Relaxed surfaces of Y2Ga3Al3B8O24 (P1)

Miller indices refer to the conventional cell with roughly a = 6.0 Å, b = 6.0 Å, c = 11.3 Å, alpha = 98.2°, beta = 98.0°, gamma = 104.1°. A slab's termination, or an adsorbate's site, needn't be the most stable one. Unless it was free, the lattice is the bulk crystal's, which may come from another functional.

A (001) slab (3 Al, 8 B, 3 Ga, 24 O and 2 Y atoms), relaxed in RPBE with the first 28 atoms held:
40
Lattice="6.0262 0 0 -1.4514 5.8716 0 0 0 25.5663" pbc="T T F"
O 2.819 4.826 6.443
O 2.118 0.696 6.49
B 0.939 0.358 7.031
Al 3.868 0.666 6.98
O -0.221 1.204 6.96
O 3.861 2.698 7.027
B 2.776 3.646 7.089
Ga -0.286 3.146 7.529
O -0.712 5.057 7.835
O 1.678 3.282 7.951
O 3.863 0.323 8.802
O -0.247 2.842 9.467
B 2.775 0.129 9.633
O 1.734 1.036 9.795
Al 1.657 2.949 9.947
Y 4.345 5.547 9.948
O 3.53 3.321 10.089
B 4.658 2.533 10.228
O 1.321 4.857 10.444
O 4.781 1.447 11.078
O 1.349 2.848 11.874
O -0.87 4.687 12.015
Al 1.004 4.722 12.398
O 2.4 0.798 12.672
B 1.338 1.703 12.677
B 4.021 4.308 12.71
O 2.905 5.139 12.654
Ga 4.336 1.297 12.98
O 0.247 1.424 13.471
O 3.901 3.167 13.476
O 0.893 4.243 14.293
O 4.314 0.785 14.96
B -0.117 4.102 15.264
Ga 0.325 1.202 15.382
Y 2.892 3.96 15.503
O -1.071 5.114 15.55
O 2.224 1.655 15.841
B 3.241 0.66 15.889
O -0.315 2.927 15.971
O 1.839 5.444 16.701

A (001) slab with H added as an adsorbate (3 Al, 8 B, 3 Ga, 1 H, 24 O and 2 Y atoms, net moment 1 μB), relaxed in RPBE with the first 26 atoms held:
41
Lattice="6.0262 0 0 -1.4514 5.8716 0 0 0 25.5663" pbc="T T F"
O 1.837 5.437 6.361
O -0.315 2.932 7.085
B 3.24 0.657 7.168
O 2.225 1.653 7.208
O -1.075 5.114 7.513
Y 2.89 3.956 7.561
Ga 0.324 1.204 7.664
B -0.118 4.104 7.796
O 4.31 0.785 8.099
O 0.89 4.246 8.77
O 0.25 1.448 9.56
O 3.887 3.151 9.604
Ga 4.336 1.297 10.087
O 2.4 0.798 10.395
B 1.338 1.703 10.389
B 4.021 4.308 10.356
O 2.905 5.139 10.412
Al 1.004 4.722 10.668
O -0.87 4.687 11.051
O 1.349 2.848 11.192
O 4.781 1.447 11.988
O 1.321 4.857 12.622
B 4.658 2.533 12.838
O 3.53 3.321 12.978
Al 1.657 2.949 13.119
Y 4.345 5.547 13.118
O 1.737 1.045 13.253
B 2.767 0.142 13.407
O -0.261 2.806 13.649
O 3.823 0.307 14.309
O 1.745 3.37 14.991
O -0.887 5.11 15.169
Ga -0.253 3.262 15.717
B 2.694 3.49 15.951
B 0.758 0.299 16.105
Al 3.749 0.752 16.077
O 3.721 2.622 16.181
O 5.602 0.987 16.442
O 1.999 0.616 16.565
O 2.604 4.66 16.802
H 3.315 4.63 17.464

A (001) slab with H added as an adsorbate (3 Al, 8 B, 3 Ga, 1 H, 24 O and 2 Y atoms, net moment 1 μB), relaxed in RPBE with the first 26 atoms held:
41
Lattice="6.0262 0 0 -1.4514 5.8716 0 0 0 25.5663" pbc="T T F"
O 1.837 5.437 6.361
O -0.315 2.932 7.085
B 3.24 0.657 7.168
O 2.225 1.653 7.208
O -1.075 5.114 7.513
Y 2.89 3.956 7.561
Ga 0.324 1.204 7.664
B -0.118 4.104 7.796
O 4.31 0.785 8.099
O 0.89 4.246 8.77
O 0.25 1.448 9.56
O 3.887 3.151 9.604
Ga 4.336 1.297 10.087
O 2.4 0.798 10.395
B 1.338 1.703 10.389
B 4.021 4.308 10.356
O 2.905 5.139 10.412
Al 1.004 4.722 10.668
O -0.87 4.687 11.051
O 1.349 2.848 11.192
O 4.781 1.447 11.988
O 1.321 4.857 12.622
B 4.658 2.533 12.838
O 3.53 3.321 12.978
Al 1.657 2.949 13.119
Y 4.345 5.547 13.118
O 1.705 1.039 13.231
B 2.748 0.151 13.402
O -0.244 2.827 13.626
O 3.775 0.344 14.316
O 1.8 3.287 15.045
O -0.964 5.051 15.16
Ga -0.122 3.239 15.641
B 0.674 0.283 16.049
Al 3.681 0.531 16.145
B 2.583 3.616 16.15
O 5.544 1.078 16.259
O 1.897 0.564 16.538
O 3.473 2.561 16.608
O 2.584 4.76 16.833
H 3.998 2.888 17.363

A (001) slab with H added as an adsorbate (3 Al, 8 B, 3 Ga, 1 H, 24 O and 2 Y atoms, net moment 1 μB), relaxed in RPBE with the first 28 atoms held:
41
Lattice="6.0262 0 0 -1.4514 5.8716 0 0 0 25.5663" pbc="T T F"
O 2.819 4.826 6.443
O 2.118 0.696 6.49
B 0.939 0.358 7.031
Al 3.868 0.666 6.98
O -0.221 1.204 6.96
O 3.861 2.698 7.027
B 2.776 3.646 7.089
Ga -0.286 3.146 7.529
O -0.712 5.057 7.835
O 1.678 3.282 7.951
O 3.863 0.323 8.802
O -0.247 2.842 9.467
B 2.775 0.129 9.633
O 1.734 1.036 9.795
Al 1.657 2.949 9.947
Y 4.345 5.547 9.948
O 3.53 3.321 10.089
B 4.658 2.533 10.228
O 1.321 4.857 10.444
O 4.781 1.447 11.078
O 1.349 2.848 11.874
O -0.87 4.687 12.015
Al 1.004 4.722 12.398
O 2.4 0.798 12.672
B 1.338 1.703 12.677
B 4.021 4.308 12.71
O 2.905 5.139 12.654
Ga 4.336 1.297 12.98
O 0.242 1.415 13.481
O 3.87 3.143 13.469
O 0.912 4.359 14.218
O 4.408 0.709 15.136
B 0.037 3.994 15.252
Ga 0.409 1.019 15.445
Y 2.806 3.966 15.512
O -1.096 4.726 15.553
O 0.525 2.971 16.053
B 3.697 1.026 16.31
O 3.253 2.211 16.694
O 2.119 5.686 17.098
H 1.565 5.783 17.887
